Relaxed structures: Pbcn Mo2C(111) on Fm-3m RbBr(100)

2 cells of Mo2C(111) on 4 of RbBr(100), with [10-1] along [001]; the film is strained by +0.3% and −4.5% in the plane and +2.2% along its normal. The learned potential PET-MAD placed the film on the substrate, for up to three pairs of terminations. DFT then relaxed up to 6 Å on each side of the interface, with the rest of the substrate held and the rest of the film rigid, and the same atoms of each slab alone.

The interface (24 Br, 32 C, 64 Mo and 24 Rb atoms), relaxed in r2SCAN+rVV10:
144
Lattice="4.8483 4.8483 0 -9.6966 9.6966 0 0 0 44.8" pbc="T T F"
Rb -2.424 2.425 6.917
Rb 2.424 2.425 6.917
Br -0.001 4.847 6.916
Br 4.847 4.847 6.916
Rb -7.272 7.273 6.917
Rb -2.424 7.273 6.917
Br -4.849 9.696 6.916
Br -0.001 9.696 6.916
Br 2.419 2.424 10.339
Rb -4.837 4.857 10.331
Rb 0.011 4.857 10.331
Br -2.429 7.272 10.339
Br 2.419 7.273 10.339
Rb -9.685 9.705 10.331
Rb -4.837 9.705 10.331
Br -2.429 12.121 10.339
Br 0 0 13.771
Rb -2.424 2.424 13.771
Rb 2.424 2.424 13.771
Br -4.848 4.848 13.771
Br 0 4.848 13.771
Rb -7.272 7.272 13.771
Rb -2.424 7.272 13.771
Br -4.848 9.697 13.771
Rb 0 0 17.199
Br -2.424 2.424 17.199
Br 2.424 2.424 17.199
Rb -4.848 4.848 17.199
Rb 0 4.848 17.199
Br -7.272 7.272 17.199
Br -2.424 7.272 17.199
Rb -4.848 9.697 17.199
Br -9.527 9.693 20.517
Rb 2.457 2.561 20.597
Rb 2.427 7.057 20.632
Rb -7.078 7.278 20.566
Br 0.016 9.506 20.572
Br -0.185 4.817 20.676
Rb -2.592 7.258 20.676
Br -4.788 9.874 20.745
Br -6.308 7.23 23.821
Rb -8.928 9.584 23.795
Rb 0.179 8.891 23.893
Br 2.426 2.866 23.964
Rb -0.531 4.549 24.143
Br 2.539 6.437 24.064
Br -2.757 7.122 24.285
Rb -4.547 10.34 24.497
Mo 2.55 4.579 26.244
Mo -4.819 7.015 26.211
C -0.358 8.028 26.842
Mo 0.711 2.363 26.91
C 0.683 4.509 26.903
C -7.652 10.441 26.862
C -6.614 6.93 27.022
Mo -1.672 9.666 26.989
Mo -1.93 6.747 27.051
Mo -4.327 13.99 27.207
Mo -3.777 4.535 27.452
Mo -6.215 11.82 27.481
C -2.43 3.006 27.679
Mo 0.822 6.534 27.704
Mo -6.443 8.947 27.735
C -4.868 10.28 27.696
C -3.766 6.618 27.923
C 3.466 4.214 27.95
Mo -1.007 4.421 28.159
Mo -3.432 11.65 28.204
Mo -1.246 1.452 28.343
Mo -3.705 8.694 28.33
Mo 1.678 3.991 28.895
Mo -5.546 6.414 28.925
Mo -0.917 8.421 29.136
Mo -8.175 10.899 29.162
Mo -2.753 6.23 29.733
Mo -5.191 13.506 29.744
Mo -3.002 3.268 29.873
Mo -5.436 10.547 29.884
C -0.28 1.011 30.177
C -1.477 4.64 30.185
C -2.713 8.272 30.159
C -3.908 11.911 30.213
Mo 0.083 5.987 30.418
Mo -7.193 8.408 30.438
Mo -0.277 3.036 30.777
Mo -2.699 10.295 30.776
C 1.284 4.373 30.961
C -5.991 6.786 30.97
C 0.1 8.027 30.975
C -7.178 10.449 30.986
Mo 2.81 5.744 31.258
Mo -4.464 8.159 31.255
Mo 2.563 2.792 31.48
Mo -4.706 5.209 31.479
Mo -1.71 7.842 32.003
Mo -8.982 10.266 32.003
Mo -1.921 4.98 32.253
Mo -4.345 12.252 32.253
Mo 1.07 7.591 32.775
Mo -6.202 10.015 32.775
Mo 0.825 4.623 32.991
Mo -6.447 7.047 32.991
C -3.716 4.779 33.262
C 2.324 5.996 33.276
C -4.948 8.42 33.276
C -6.141 12.051 33.262
Mo -0.971 2.498 33.49
Mo -3.395 9.771 33.49
Mo 3.553 4.388 33.827
Mo -3.719 6.812 33.827
C 0.253 0.888 34.039
C -2.171 8.16 34.039
C -0.937 4.505 34.065
C -3.361 11.778 34.065
Mo 1.773 2.235 34.304
Mo -0.651 9.508 34.304
Mo -0.902 6.56 34.483
Mo -8.175 8.985 34.483
Mo -2.728 4.382 35.081
Mo -5.152 11.655 35.081
Mo 1.936 6.364 35.321
Mo -5.336 8.788 35.321
Mo 0.01 4.038 35.9
Mo -2.415 11.31 35.9
Mo -0.2 1.104 36.082
Mo -2.624 8.377 36.082
C 0.112 6.143 36.244
C -7.161 8.567 36.244
C 1.241 2.479 36.482
C -1.183 9.752 36.482
Mo 2.778 3.829 36.594
Mo -4.494 6.253 36.594
Mo 0.157 8.222 36.749
Mo -7.115 10.646 36.749
Mo -1.713 6.026 37.156
Mo -4.137 13.298 37.156
C -3.254 4.738 37.305
C 2.983 5.824 37.291
C -4.289 8.248 37.291
C -5.678 12.01 37.305
Mo -1.982 3.086 37.4
Mo -4.406 10.359 37.4
Mo 1.1 5.742 37.895
Mo -6.172 8.166 37.895

The strained slab of Pbcn Mo2C(111) alone (32 C and 64 Mo atoms), relaxed in r2SCAN+rVV10:
96
Lattice="4.8483 4.8483 0 -9.6966 9.6966 0 0 0 25.6" pbc="T T F"
Mo 2.548 4.614 7.03
Mo -4.724 7.038 7.03
C -0.4 8.02 7.541
C -7.673 10.444 7.541
Mo 0.699 2.371 7.575
C 0.656 4.506 7.581
C -6.617 6.93 7.581
Mo -1.726 9.643 7.575
Mo -1.925 6.715 7.805
Mo -4.349 13.988 7.805
Mo -3.791 4.511 8.112
Mo -6.215 11.784 8.112
C -2.453 2.972 8.353
Mo 0.793 6.508 8.414
Mo -6.48 8.932 8.414
C -4.877 10.244 8.353
C 3.493 4.148 8.668
C -3.78 6.572 8.668
Mo -1.005 4.348 8.86
Mo -3.429 11.621 8.86
Mo -1.259 1.415 9.01
Mo -3.683 8.688 9.01
Mo 1.681 3.942 9.592
Mo -5.591 6.366 9.592
Mo -0.911 8.435 9.832
Mo -8.183 10.86 9.832
Mo -2.754 6.201 10.42
Mo -5.178 13.473 10.42
Mo -3.022 3.261 10.56
Mo -5.446 10.533 10.56
C -0.288 0.981 10.847
C -2.712 8.253 10.847
C -1.475 4.612 10.874
C -3.899 11.884 10.874
Mo 0.083 5.959 11.105
Mo -7.189 8.383 11.105
Mo -0.282 3.006 11.464
Mo -2.706 10.279 11.464
C 1.285 4.339 11.639
C -5.988 6.763 11.639
C 0.087 7.997 11.661
C -7.185 10.421 11.661
Mo 2.805 5.718 11.941
Mo -4.467 8.143 11.941
Mo 2.558 2.76 12.159
Mo -4.714 5.184 12.159
Mo -1.716 7.813 12.683
Mo -8.988 10.238 12.683
Mo -1.927 4.951 12.934
Mo -4.351 12.223 12.934
Mo 1.064 7.562 13.456
Mo -6.208 9.986 13.456
Mo 0.82 4.594 13.672
Mo -6.453 7.018 13.672
C -3.722 4.75 13.942
C -6.146 12.022 13.942
C 2.318 5.967 13.956
C -4.954 8.391 13.956
Mo -0.977 2.469 14.171
Mo -3.401 9.742 14.171
Mo 3.547 4.359 14.507
Mo -3.725 6.783 14.507
C 0.247 0.859 14.72
C -0.942 4.476 14.746
C -2.177 8.131 14.72
C -3.367 11.749 14.746
Mo 1.767 2.207 14.985
Mo -0.657 9.479 14.985
Mo -0.908 6.532 15.163
Mo -8.181 8.956 15.163
Mo -2.733 4.354 15.762
Mo -5.157 11.626 15.762
Mo 1.93 6.335 16.001
Mo -5.342 8.759 16.001
Mo 0.004 4.009 16.581
Mo -2.42 11.282 16.581
Mo -0.206 1.075 16.762
Mo -2.63 8.348 16.762
C 0.106 6.114 16.925
C -7.166 8.539 16.925
C 1.235 2.45 17.162
C -1.189 9.723 17.162
Mo 2.773 3.8 17.274
Mo -4.5 6.224 17.274
Mo 0.152 8.193 17.43
Mo -7.121 10.618 17.43
Mo -1.718 5.997 17.837
Mo -4.143 13.269 17.837
C -3.26 4.709 17.986
C 2.977 5.795 17.971
C -4.295 8.219 17.971
C -5.684 11.982 17.986
Mo -1.988 3.057 18.08
Mo -4.412 10.33 18.08
Mo 1.095 5.713 18.576
Mo -6.178 8.138 18.576

The interface (24 Br, 32 C, 64 Mo and 24 Rb atoms), relaxed in r2SCAN+rVV10:
144
Lattice="4.8483 4.8483 0 -9.6966 9.6966 0 0 0 44.8" pbc="T T F"
Rb -2.424 2.425 6.936
Rb 2.424 2.425 6.936
Br -0.001 4.847 6.935
Br 4.847 4.847 6.935
Rb -7.272 7.273 6.936
Rb -2.424 7.273 6.936
Br -4.849 9.696 6.935
Br -0.001 9.696 6.935
Br 2.419 2.424 10.358
Rb -4.837 4.857 10.35
Rb 0.011 4.857 10.35
Br -2.429 7.272 10.358
Br 2.419 7.273 10.358
Rb -9.685 9.705 10.35
Rb -4.837 9.705 10.35
Br -2.429 12.121 10.358
Br 0 0 13.79
Rb -2.424 2.424 13.79
Rb 2.424 2.424 13.79
Br -4.848 4.848 13.79
Br 0 4.848 13.79
Rb -7.272 7.272 13.79
Rb -2.424 7.272 13.79
Br -4.848 9.697 13.79
Rb 0 0 17.218
Br -2.424 2.424 17.218
Br 2.424 2.424 17.218
Rb -4.848 4.848 17.218
Rb 0 4.848 17.218
Br -7.272 7.272 17.218
Br -2.424 7.272 17.218
Rb -4.848 9.697 17.218
Rb -2.168 2.613 20.591
Br 0.033 9.623 20.622
Br -9.601 9.734 20.591
Rb -2.538 11.906 20.571
Rb 2.457 2.54 20.71
Br 0.187 5.121 20.659
Rb -2.502 7.306 20.657
Br -5.096 9.577 20.7
Br -2.756 11.202 23.836
Br -1.435 2.99 23.946
Rb -9.09 9.625 23.872
Br -2.844 7.23 24.011
Rb 0.12 9.298 24.009
Rb 0.818 5.566 24.101
Br 2.753 2.817 24.203
Rb -5.55 9.215 24.327
Mo -2.922 10.814 26.528
C 0.677 1.774 26.624
Mo -0.68 3.422 26.555
C -0.673 5.505 26.625
C -1.664 9.084 26.611
Mo -3.15 7.649 26.678
C -7.848 8.004 26.653
Mo 4.045 5.236 26.906
Mo 2.219 3.038 27.096
Mo -5.023 5.493 27.247
C -3.724 3.867 27.34
C 2.119 5.161 27.386
Mo -0.508 7.419 27.433
C -5.023 7.624 27.375
Mo -7.793 9.865 27.441
C -6.162 11.143 27.363
Mo -2.323 5.31 27.89
Mo -4.729 12.565 27.862
Mo 2.313 7.178 28.041
Mo -4.893 9.617 27.991
Mo 0.431 4.936 28.524
Mo -6.774 7.394 28.525
Mo 0.217 2.097 28.802
Mo -2.202 9.32 28.777
Mo 3.173 4.709 29.336
Mo -4.091 7.139 29.367
Mo 0.534 9.045 29.583
Mo -6.739 11.481 29.563
C -1.582 1.888 29.85
C -4.005 9.186 29.818
C -2.793 5.555 29.887
C -5.208 12.837 29.858
Mo -1.225 6.901 30.081
Mo -8.49 9.328 30.074
Mo -1.569 3.929 30.412
Mo -3.982 11.217 30.395
C 1.205 1.666 30.629
C -0.01 5.287 30.586
C -7.27 7.716 30.58
C -1.231 8.943 30.624
Mo 1.492 6.663 30.916
Mo -5.773 9.099 30.908
Mo 1.226 3.697 31.137
Mo -6.04 6.129 31.128
Mo -0.592 1.44 31.642
Mo -3.025 8.718 31.629
Mo -3.235 5.883 31.903
Mo -5.659 13.156 31.903
Mo -0.248 8.511 32.443
Mo -7.52 10.935 32.443
Mo -0.488 5.541 32.636
Mo -7.76 7.965 32.636
C 2.243 3.27 32.921
C -5.029 5.694 32.921
C 1.012 6.907 32.932
C -6.26 9.331 32.932
Mo -2.281 3.397 33.138
Mo -4.705 10.669 33.138
Mo 2.244 5.297 33.488
Mo -5.028 7.721 33.488
C -1.055 1.794 33.696
C -2.274 5.427 33.68
C -3.48 9.067 33.696
C -4.698 12.7 33.68
Mo 0.471 3.141 33.987
Mo -1.954 10.414 33.987
Mo -2.204 7.474 34.161
Mo -9.476 9.898 34.161
Mo -4.035 5.27 34.741
Mo -6.46 12.543 34.741
Mo 0.617 7.252 34.978
Mo -6.656 9.676 34.978
Mo -1.261 4.986 35.457
Mo -3.685 12.259 35.457
Mo -1.52 1.963 35.754
Mo -3.945 9.236 35.754
C -1.184 7.043 35.954
C -8.457 9.467 35.954
C -0.031 3.375 36.077
C -2.455 10.647 36.077
Mo 1.561 4.729 36.269
Mo -5.711 7.153 36.269
Mo 1.279 1.826 36.413
Mo -1.145 9.098 36.413
Mo 4.246 4.494 36.82
Mo -3.026 6.918 36.82
C 2.743 3.146 36.981
C -4.53 5.57 36.981
C 1.647 6.739 36.96
C -5.625 9.163 36.96
Mo -3.179 3.986 37.104
Mo -5.603 11.259 37.104
Mo -0.201 6.404 37.585
Mo -7.474 8.828 37.585
Mo -0.754 3.998 37.879
Mo -3.178 11.271 37.879

The strained slab of Pbcn Mo2C(111) alone (32 C and 64 Mo atoms), relaxed in r2SCAN+rVV10:
96
Lattice="4.8483 4.8483 0 -9.6966 9.6966 0 0 0 25.6" pbc="T T F"
C 0.732 1.793 7.122
C -1.692 9.066 7.122
Mo -0.567 3.472 7.189
C -0.634 5.519 7.227
C -7.907 7.943 7.227
Mo -2.992 10.745 7.189
Mo 4.06 5.268 7.402
Mo -3.212 7.692 7.402
Mo 2.225 3.063 7.758
Mo -5.047 5.487 7.758
C -3.736 3.89 7.922
Mo -0.517 7.436 7.94
Mo -7.789 9.86 7.94
C -6.16 11.162 7.922
C 2.166 5.194 7.987
C -5.106 7.618 7.987
Mo -2.335 5.338 8.439
Mo -4.759 12.61 8.439
Mo 2.312 7.198 8.607
Mo -4.96 9.622 8.607
Mo 0.44 4.927 9.094
Mo -6.833 7.351 9.094
Mo 0.22 2.051 9.375
Mo -2.204 9.324 9.375
Mo 3.173 4.726 9.947
Mo -4.1 7.15 9.947
Mo 0.531 9.053 10.134
Mo -6.741 11.477 10.134
C -1.583 1.912 10.413
C -2.797 5.564 10.446
C -4.007 9.184 10.413
C -5.221 12.836 10.446
Mo -1.224 6.9 10.642
Mo -8.496 9.324 10.642
Mo -1.566 3.946 10.98
Mo -3.99 11.219 10.98
C 1.203 1.669 11.206
C -0.008 5.297 11.161
C -7.281 7.721 11.161
C -1.222 8.942 11.206
Mo 1.496 6.675 11.487
Mo -5.776 9.099 11.487
Mo 1.227 3.711 11.712
Mo -6.045 6.135 11.712
Mo -0.595 1.45 12.208
Mo -3.019 8.723 12.208
Mo -3.231 5.893 12.48
Mo -5.655 13.165 12.48
Mo -0.244 8.52 13.019
Mo -7.516 10.944 13.019
Mo -0.484 5.551 13.213
Mo -7.756 7.975 13.213
C 2.247 3.279 13.498
C -5.025 5.703 13.498
C 1.016 6.916 13.509
C -6.256 9.34 13.509
Mo -2.277 3.407 13.715
Mo -4.701 10.679 13.715
Mo 2.248 5.306 14.065
Mo -5.024 7.73 14.065
C -1.052 1.804 14.273
C -2.27 5.437 14.257
C -3.476 9.077 14.273
C -4.694 12.709 14.257
Mo 0.475 3.151 14.564
Mo -1.95 10.424 14.564
Mo -2.2 7.483 14.737
Mo -9.472 9.908 14.737
Mo -4.032 5.28 15.318
Mo -6.456 12.552 15.318
Mo 0.621 7.262 15.555
Mo -6.652 9.686 15.555
Mo -1.257 4.996 16.034
Mo -3.681 12.268 16.034
Mo -1.517 1.973 16.331
Mo -3.941 9.245 16.331
C -1.181 7.052 16.531
C -8.453 9.476 16.531
C -0.027 3.384 16.654
C -2.451 10.657 16.654
Mo 1.565 4.739 16.846
Mo -5.707 7.163 16.846
Mo 1.283 1.836 16.99
Mo -1.141 9.108 16.99
Mo 4.25 4.504 17.396
Mo -3.022 6.928 17.396
C 1.651 6.748 17.537
C -5.621 9.173 17.537
C 2.747 3.156 17.558
C -4.526 5.58 17.558
Mo -3.175 3.996 17.681
Mo -5.599 11.268 17.681
Mo -0.197 6.414 18.162
Mo -7.47 8.838 18.162
Mo -0.75 4.008 18.455
Mo -3.174 11.28 18.455

The interface (24 Br, 32 C, 64 Mo and 24 Rb atoms), relaxed in r2SCAN+rVV10:
144
Lattice="4.8483 4.8483 0 -9.6966 9.6966 0 0 0 44.8" pbc="T T F"
Rb -2.424 2.425 7.005
Rb 2.424 2.425 7.005
Br -0.001 4.847 7.005
Br 4.847 4.847 7.005
Rb -7.272 7.273 7.005
Rb -2.424 7.273 7.005
Br -4.849 9.696 7.005
Br -0.001 9.696 7.005
Br 2.419 2.424 10.427
Rb -4.837 4.857 10.42
Rb 0.011 4.857 10.42
Br -2.429 7.272 10.427
Br 2.419 7.273 10.427
Rb -9.685 9.705 10.42
Rb -4.837 9.705 10.42
Br -2.429 12.121 10.427
Br 0 0 13.859
Rb -2.424 2.424 13.859
Rb 2.424 2.424 13.859
Br -4.848 4.848 13.859
Br 0 4.848 13.859
Rb -7.272 7.272 13.859
Rb -2.424 7.272 13.859
Br -4.848 9.697 13.859
Rb 0 0 17.287
Br -2.424 2.424 17.287
Br 2.424 2.424 17.287
Rb -4.848 4.848 17.287
Rb 0 4.848 17.287
Br -7.272 7.272 17.287
Br -2.424 7.272 17.287
Rb -4.848 9.697 17.287
Rb -7.111 7.213 20.627
Br 0.097 9.562 20.566
Rb 2.315 6.877 20.729
Br -4.796 14.357 20.666
Rb 2.32 2.378 20.753
Br -0.307 4.631 20.806
Rb -2.454 7.304 20.772
Br -4.811 9.787 20.851
Rb -4.013 4.434 23.752
Br -6.294 6.998 23.855
Rb -4.433 13.754 24.022
Br 2.299 6.034 24.117
Br 1.97 2.291 24.188
Br -1.895 7.539 24.291
Rb -0.667 4.345 24.358
Rb -4.42 9.743 24.572
Mo 2.042 4.218 26.351
Mo -5.737 6.387 26.375
Mo -1.245 8.856 26.647
Mo 1.29 1.694 26.749
C -1.69 4.971 27.298
Mo -3.129 6.527 27.273
C -4.088 12.224 27.273
Mo -5.448 13.853 27.333
C -0.561 1.41 27.382
C -3.104 8.625 27.361
Mo -3.195 3.629 27.59
Mo -5.621 10.947 27.636
Mo -0.216 6.278 27.923
Mo -7.477 8.671 27.903
Mo -0.497 3.415 28.122
C 1.125 4.738 28.149
Mo -2.953 10.636 28.111
C -6.174 7.13 28.257
C -0.236 8.345 28.336
C -7.504 10.73 28.387
Mo 2.609 6.128 28.626
Mo -4.699 8.54 28.651
Mo 2.262 3.139 28.915
Mo -4.939 5.564 28.915
Mo 0.443 0.885 29.415
Mo -1.995 8.123 29.361
Mo -2.174 5.328 29.612
Mo -4.618 12.579 29.642
Mo 0.805 7.934 30.176
Mo -6.475 10.347 30.198
Mo 0.567 4.979 30.32
Mo -6.71 7.389 30.347
C -3.951 5.111 30.69
C 2.092 6.349 30.654
C -5.189 8.765 30.686
C -6.39 12.388 30.68
Mo -1.202 2.856 30.906
Mo -3.62 10.108 30.875
Mo 3.288 4.736 31.26
Mo -3.97 7.162 31.252
C -0.005 1.23 31.449
C -1.172 4.892 31.436
C -2.416 8.498 31.43
C -3.605 12.149 31.445
Mo 1.529 2.589 31.735
Mo -0.899 9.86 31.737
Mo -1.126 6.924 31.928
Mo -8.416 9.341 31.941
Mo -2.973 4.699 32.479
Mo -5.397 11.971 32.479
Mo 1.665 6.684 32.73
Mo -5.608 9.108 32.73
Mo -0.192 4.448 33.249
Mo -2.617 11.721 33.249
Mo -0.437 1.489 33.469
Mo -2.861 8.761 33.469
C -0.13 6.485 33.735
C -7.402 8.909 33.735
C 1.053 2.866 33.773
C -1.371 10.138 33.773
Mo 2.607 4.209 33.964
Mo -4.666 6.633 33.964
Mo -0.147 8.52 34.303
Mo -7.419 10.944 34.303
C -3.431 5.007 34.501
C 2.647 6.218 34.545
C -4.625 8.642 34.545
C -5.856 12.279 34.501
Mo -1.925 6.369 34.75
Mo -4.349 13.642 34.75
Mo -2.146 3.415 34.999
Mo -4.57 10.688 34.999
Mo 0.848 6.096 35.553
Mo -6.424 8.52 35.553
Mo 0.606 3.167 35.843
Mo -1.819 10.439 35.843
Mo 3.572 5.788 36.361
Mo -3.7 8.213 36.361
Mo -3.851 5.217 36.523
Mo -6.276 12.49 36.523
C -1.121 2.95 36.937
C -2.439 6.659 36.931
C -3.545 10.222 36.937
C -4.863 13.931 36.931
Mo -0.864 7.979 36.977
Mo -8.136 10.404 36.977
Mo -1.114 5.072 37.132
Mo -3.538 12.345 37.132
Mo 1.859 7.77 37.605
Mo -5.414 10.194 37.605
C 1.687 2.672 37.652
C -0.737 9.944 37.652
Mo 1.627 4.71 37.806
C 0.339 6.391 37.757
Mo -5.646 7.134 37.806
C -6.934 8.815 37.757

The strained slab of Pbcn Mo2C(111) alone (32 C and 64 Mo atoms), relaxed in r2SCAN+rVV10:
96
Lattice="4.8483 4.8483 0 -9.6966 9.6966 0 0 0 25.6" pbc="T T F"
Mo 1.853 3.987 7.113
Mo -5.419 6.41 7.113
Mo 1.226 1.537 7.387
Mo -1.198 8.809 7.387
Mo -3.051 6.511 7.938
Mo -5.476 13.783 7.938
C -0.642 1.335 7.999
C -1.68 4.904 7.966
C -3.066 8.607 7.999
C -4.104 12.177 7.966
Mo -3.241 3.63 8.186
Mo -5.665 10.902 8.186
Mo -0.235 6.213 8.564
Mo -7.507 8.637 8.564
Mo -0.543 3.326 8.775
Mo -2.967 10.598 8.775
C 1.081 4.668 8.874
C -6.191 7.092 8.874
C -0.234 8.253 9.053
C -7.506 10.678 9.053
Mo 2.58 6.064 9.286
Mo -4.692 8.488 9.286
Mo 2.271 3.051 9.556
Mo -5.002 5.475 9.556
Mo 0.415 0.792 10.046
Mo -2.009 8.064 10.046
Mo -2.211 5.252 10.263
Mo -4.635 12.525 10.263
Mo 0.797 7.86 10.84
Mo -6.476 10.284 10.84
Mo 0.55 4.909 10.984
Mo -6.723 7.333 10.984
C -3.973 5.046 11.334
C 2.084 6.277 11.317
C -5.188 8.702 11.317
C -6.398 12.319 11.334
Mo -1.2 2.781 11.527
Mo -3.625 10.053 11.526
Mo 3.288 4.672 11.905
Mo -3.984 7.096 11.905
C -0.003 1.164 12.092
C -1.19 4.818 12.083
C -2.427 8.436 12.092
C -3.614 12.09 12.083
Mo 1.518 2.53 12.391
Mo -0.906 9.802 12.391
Mo -1.145 6.849 12.583
Mo -8.417 9.273 12.583
Mo -2.981 4.633 13.128
Mo -5.405 11.905 13.128
Mo 1.656 6.618 13.378
Mo -5.616 9.043 13.378
Mo -0.201 4.382 13.897
Mo -2.625 11.655 13.897
Mo -0.445 1.423 14.118
Mo -2.869 8.696 14.118
C 1.044 2.8 14.421
C -0.138 6.419 14.384
C -7.411 8.844 14.384
C -1.38 10.072 14.421
Mo 2.598 4.143 14.613
Mo -4.674 6.567 14.613
Mo -0.155 8.454 14.952
Mo -7.428 10.879 14.952
C -3.44 4.941 15.149
C -5.864 12.213 15.149
C 2.639 6.152 15.194
C -4.634 8.576 15.194
Mo -1.934 6.303 15.399
Mo -4.358 13.576 15.399
Mo -2.154 3.349 15.648
Mo -4.579 10.622 15.648
Mo 0.84 6.03 16.201
Mo -6.432 8.454 16.201
Mo 0.597 3.101 16.492
Mo -1.827 10.373 16.492
Mo 3.564 5.723 17.01
Mo -3.709 8.147 17.01
Mo -3.86 5.151 17.172
Mo -6.284 12.424 17.172
C -1.129 2.884 17.585
C -2.448 6.593 17.579
Mo -0.873 7.914 17.625
C -3.554 10.156 17.585
Mo -8.145 10.338 17.625
C -4.872 13.865 17.579
Mo -1.122 5.006 17.781
Mo -3.546 12.279 17.781
C 1.679 2.606 18.3
Mo 1.85 7.704 18.254
C -0.746 9.878 18.3
Mo -5.422 10.128 18.254
C 0.33 6.325 18.405
C -6.942 8.749 18.405
Mo 1.618 4.644 18.455
Mo -5.654 7.068 18.455
